Relaxed structures: Pm-3m ErMg(110) on Fddd TiSi2(001)

8 cells of ErMg(110) on 8 of TiSi2(001), with [1-1-1] along [2-10]; the film is strained by +2.0% and −3.1% in the plane and +0.3% along its normal. The learned potential PET-MAD placed the film on the substrate, for up to three pairs of terminations. DFT then relaxed up to 6 Å on each side of the interface, with the rest of the substrate held and the rest of the film rigid, and the same atoms of each slab alone.

The interface (40 Er, 40 Mg, 96 Si and 48 Ti atoms), relaxed in r2SCAN+rVV10:
224
Lattice="2.3158 12.3935 0 -11.912 4.1312 0 0 0 38.4" pbc="T T F"
Si -2.375 1.488 7.243
Si -4.78 2.642 7.245
Si -0.024 2.642 7.245
Ti -7.159 4.13 7.221
Ti -2.403 4.13 7.221
Si -9.531 5.619 7.243
Si -4.774 5.619 7.243
Si -0.018 5.619 7.243
Si -7.18 6.773 7.245
Si -2.423 6.773 7.245
Ti -9.559 8.261 7.221
Ti -4.802 8.261 7.221
Ti -0.046 8.261 7.221
Si -7.173 9.75 7.243
Si -2.417 9.75 7.243
Si -9.578 10.904 7.245
Si -4.822 10.904 7.245
Si -0.066 10.904 7.245
Ti -7.201 12.392 7.221
Ti -2.445 12.392 7.221
Ti 2.312 12.392 7.221
Si -9.572 13.881 7.243
Si -4.816 13.881 7.243
Si -7.221 15.035 7.245
Ti -9.535 4.131 9.324
Ti -4.778 4.131 9.324
Ti -0.022 4.131 9.324
Ti -7.177 8.262 9.324
Ti -2.421 8.262 9.324
Ti -9.576 12.393 9.324
Ti -4.82 12.393 9.324
Ti -0.063 12.393 9.324
Si 0.021 1.376 9.351
Si -7.179 2.752 9.35
Si -2.422 2.752 9.35
Si -7.135 5.507 9.351
Si -2.378 5.507 9.351
Si -9.578 6.883 9.35
Si -4.821 6.883 9.35
Si -0.065 6.883 9.35
Si -9.534 9.638 9.351
Si -4.777 9.638 9.351
Si -0.021 9.638 9.351
Si -7.22 11.014 9.35
Si -2.464 11.014 9.35
Si -7.176 13.77 9.351
Si -2.42 13.77 9.351
Si -9.619 15.145 9.35
Ti -5.957 2.065 11.459
Ti -1.2 2.065 11.459
Si -8.318 3.47 11.456
Si -3.562 3.47 11.456
Si -10.754 4.792 11.456
Si -5.997 4.792 11.456
Si -1.241 4.792 11.456
Ti -8.356 6.197 11.459
Ti -3.6 6.197 11.459
Ti 1.157 6.197 11.459
Si -10.717 7.601 11.456
Si -5.961 7.601 11.456
Si -1.204 7.601 11.456
Si -8.396 8.923 11.456
Si -3.64 8.923 11.456
Si 1.116 8.923 11.456
Ti -5.998 10.328 11.459
Ti -1.242 10.328 11.459
Si -8.36 11.732 11.456
Si -3.603 11.732 11.456
Si 1.153 11.732 11.456
Si -6.039 13.054 11.456
Si -1.283 13.054 11.456
Ti -8.398 14.459 11.459
Si -8.405 4.809 13.53
Si 1.192 7.587 13.531
Ti 1.116 10.341 13.531
Ti -6.006 14.448 13.542
Si -1.25 0.668 13.615
Ti -3.572 2.077 13.591
Si -5.915 3.442 13.558
Si -1.162 3.476 13.602
Si -3.623 4.809 13.596
Ti -10.767 6.195 13.577
Ti -5.989 6.195 13.58
Ti -1.206 6.197 13.59
Si -8.344 7.601 13.598
Si -3.569 7.585 13.597
Si -10.777 8.928 13.61
Si -6.037 8.921 13.595
Si -1.283 8.951 13.568
Ti -8.348 10.332 13.571
Ti -3.628 10.315 13.595
Si -5.945 11.723 13.615
Si -1.266 11.753 13.588
Si -3.628 13.038 13.594
Si -8.363 13.06 13.571
Si -8.431 15.858 13.58
Ti -7.183 4.135 15.576
Ti -0.016 8.262 15.599
Si -9.547 11.124 15.643
Si -0.096 11.092 15.634
Si -9.584 13.811 15.566
Si -7.215 15.113 15.595
Ti -2.387 4.169 15.737
Si -9.569 5.42 15.663
Si -4.761 5.566 15.738
Si -7.23 6.811 15.729
Si -2.442 6.826 15.744
Ti -4.82 8.218 15.725
Si -4.794 13.702 15.653
Si -2.366 1.478 15.759
Si -0.042 2.718 15.807
Si -4.804 2.804 15.752
Si 0.032 5.592 15.77
Ti -9.557 8.255 15.763
Si -2.398 9.59 15.766
Si -7.154 9.686 15.792
Si -4.834 10.909 15.77
Ti -7.148 12.408 15.803
Ti -2.447 12.391 15.84
Ti 2.264 12.379 15.815
Si -7.196 2.7 17.539
Si 0.025 9.746 17.535
Ti -9.726 3.848 17.734
Si -9.505 9.985 17.743
Ti -9.365 12.723 17.713
Si -7.401 5.289 17.825
Si -9.598 6.533 17.807
Ti -7.531 8.185 17.844
Ti -0.274 12.469 17.842
Si -2.596 2.788 17.892
Ti 0.34 4.215 17.878
Ti -4.878 4.266 17.873
Ti -2.316 8.112 17.871
Si -4.664 9.553 17.898
Ti -4.63 12.302 17.855
Si 0.275 7.237 17.953
Si -0.106 1.435 18.102
Si -2.194 5.277 18.113
Si -5.063 7.063 18.079
Si -2.258 10.712 18.13
Si -7.154 10.999 18.116
Si -2.646 14.058 18.137
Si -6.833 13.565 18.275
Si 1.979 11.312 18.356
Er -7.315 2.692 20.186
Er 0.087 9.688 20.183
Er -1.083 3.316 20.322
Er -10.148 5.27 20.307
Mg -6.8 5.936 20.288
Mg -0.602 6.481 20.288
Mg -9.552 8.226 20.252
Er -6.176 9.1 20.314
Er -9.187 11.203 20.254
Mg -8.396 14.423 20.346
Mg -4.128 3.004 20.41
Er -3.684 6.173 20.429
Mg -3.116 9.33 20.395
Mg -5.924 12.124 20.485
Er -2.504 12.371 20.479
Mg 0.852 12.696 20.517
Mg 0.379 2.235 23.028
Mg -8.818 3.855 22.968
Er -5.562 4.413 22.965
Mg -2.306 4.818 22.989
Er 0.907 5.339 22.957
Er -8.252 6.978 22.993
Mg -5.038 7.53 22.991
Er -1.779 7.934 22.971
Mg 1.475 8.456 22.979
Mg -7.74 10.091 22.994
Mg -1.106 10.998 23.003
Mg -3.914 13.742 23.011
Er -2.904 1.72 23.069
Er -4.439 10.63 23.05
Er 2.131 11.548 23.137
Er -7.162 13.164 23.154
Mg -4.251 3.068 25.673
Er -0.983 3.584 25.673
Er -10.207 5.133 25.673
Mg -6.939 5.65 25.673
Er -3.672 6.166 25.673
Mg -0.404 6.682 25.673
Mg -9.628 8.232 25.673
Er -6.36 8.748 25.673
Mg -3.093 9.264 25.673
Er 0.175 9.781 25.673
Er -9.049 11.33 25.673
Mg -5.781 11.846 25.673
Er -2.514 12.363 25.673
Mg 0.754 12.879 25.673
Mg -8.47 14.428 25.673
Er -5.202 14.945 25.673
Mg 0.363 2.296 28.322
Mg -8.86 3.846 28.322
Mg -2.325 4.878 28.322
Mg -5.014 7.46 28.322
Mg 1.521 8.493 28.322
Mg -7.702 10.042 28.322
Mg -1.167 11.075 28.322
Mg -3.856 13.657 28.322
Er -2.909 1.778 28.422
Er -5.598 4.36 28.422
Er 0.938 5.393 28.422
Er -8.286 6.942 28.422
Er -1.751 7.975 28.422
Er -4.44 10.557 28.422
Er 2.095 11.59 28.422
Er -7.128 13.139 28.422
Er -0.987 3.587 30.949
Er -10.211 5.136 30.949
Er -3.676 6.169 30.949
Er -6.364 8.751 30.949
Er 0.171 9.784 30.949
Er -9.053 11.333 30.949
Er -2.518 12.366 30.949
Er -5.207 14.948 30.949
Mg -4.254 3.072 31.119
Mg -6.942 5.654 31.119
Mg -0.407 6.687 31.119
Mg -9.631 8.236 31.119
Mg -3.096 9.269 31.119
Mg -5.784 11.851 31.119
Mg 0.75 12.884 31.119
Mg -8.473 14.433 31.119

The strained slab of Pm-3m ErMg(110) alone (40 Er and 40 Mg atoms), relaxed in r2SCAN+rVV10:
80
Lattice="2.3158 12.3935 0 -11.912 4.1312 0 0 0 24" pbc="T T F"
Mg -4.273 3.066 6.573
Mg -6.962 5.648 6.573
Mg -0.427 6.681 6.573
Mg -9.65 8.23 6.573
Mg -3.115 9.262 6.573
Mg -5.804 11.845 6.573
Mg 0.731 12.877 6.573
Mg -8.492 14.427 6.573
Er -1.006 3.582 6.872
Er -10.229 5.131 6.872
Er -3.694 6.164 6.872
Er -6.383 8.746 6.872
Er 0.152 9.779 6.872
Er -9.071 11.328 6.872
Er -2.536 12.361 6.872
Er -5.225 14.943 6.872
Er -2.929 1.775 9.254
Er -5.617 4.357 9.254
Er 0.917 5.39 9.254
Er -8.306 6.939 9.254
Er -1.771 7.972 9.254
Er -4.46 10.554 9.254
Er 2.075 11.587 9.254
Er -7.148 13.136 9.254
Mg 0.339 2.291 9.431
Mg -8.885 3.841 9.431
Mg -2.35 4.873 9.431
Mg -5.038 7.455 9.431
Mg 1.497 8.488 9.431
Mg -7.727 10.037 9.431
Mg -1.192 11.07 9.431
Mg -3.88 13.652 9.431
Mg -4.273 3.065 12.005
Er -1.006 3.581 12.005
Er -10.229 5.13 12.005
Mg -6.962 5.647 12.005
Er -3.694 6.163 12.005
Mg -0.427 6.68 12.005
Mg -9.65 8.229 12.005
Er -6.383 8.745 12.005
Mg -3.115 9.262 12.005
Er 0.152 9.778 12.005
Er -9.071 11.327 12.005
Mg -5.804 11.844 12.005
Er -2.537 12.36 12.005
Mg 0.731 12.876 12.005
Mg -8.493 14.426 12.005
Er -5.225 14.942 12.005
Mg 0.341 2.294 14.654
Mg -8.883 3.843 14.654
Mg -2.348 4.876 14.654
Mg -5.036 7.458 14.654
Mg 1.499 8.491 14.654
Mg -7.725 10.04 14.654
Mg -1.19 11.072 14.654
Mg -3.878 13.655 14.654
Er -2.932 1.775 14.754
Er -5.62 4.357 14.754
Er 0.915 5.39 14.754
Er -8.309 6.939 14.754
Er -1.774 7.972 14.754
Er -4.462 10.554 14.754
Er 2.073 11.587 14.754
Er -7.151 13.136 14.754
Er -1.01 3.584 17.281
Er -10.234 5.133 17.281
Er -3.699 6.166 17.281
Er -6.387 8.748 17.281
Er 0.148 9.781 17.281
Er -9.076 11.33 17.281
Er -2.541 12.363 17.281
Er -5.229 14.945 17.281
Mg -4.277 3.07 17.451
Mg -6.965 5.652 17.451
Mg -0.43 6.684 17.451
Mg -9.654 8.234 17.451
Mg -3.119 9.266 17.451
Mg -5.807 11.848 17.451
Mg 0.728 12.881 17.451
Mg -8.496 14.43 17.451
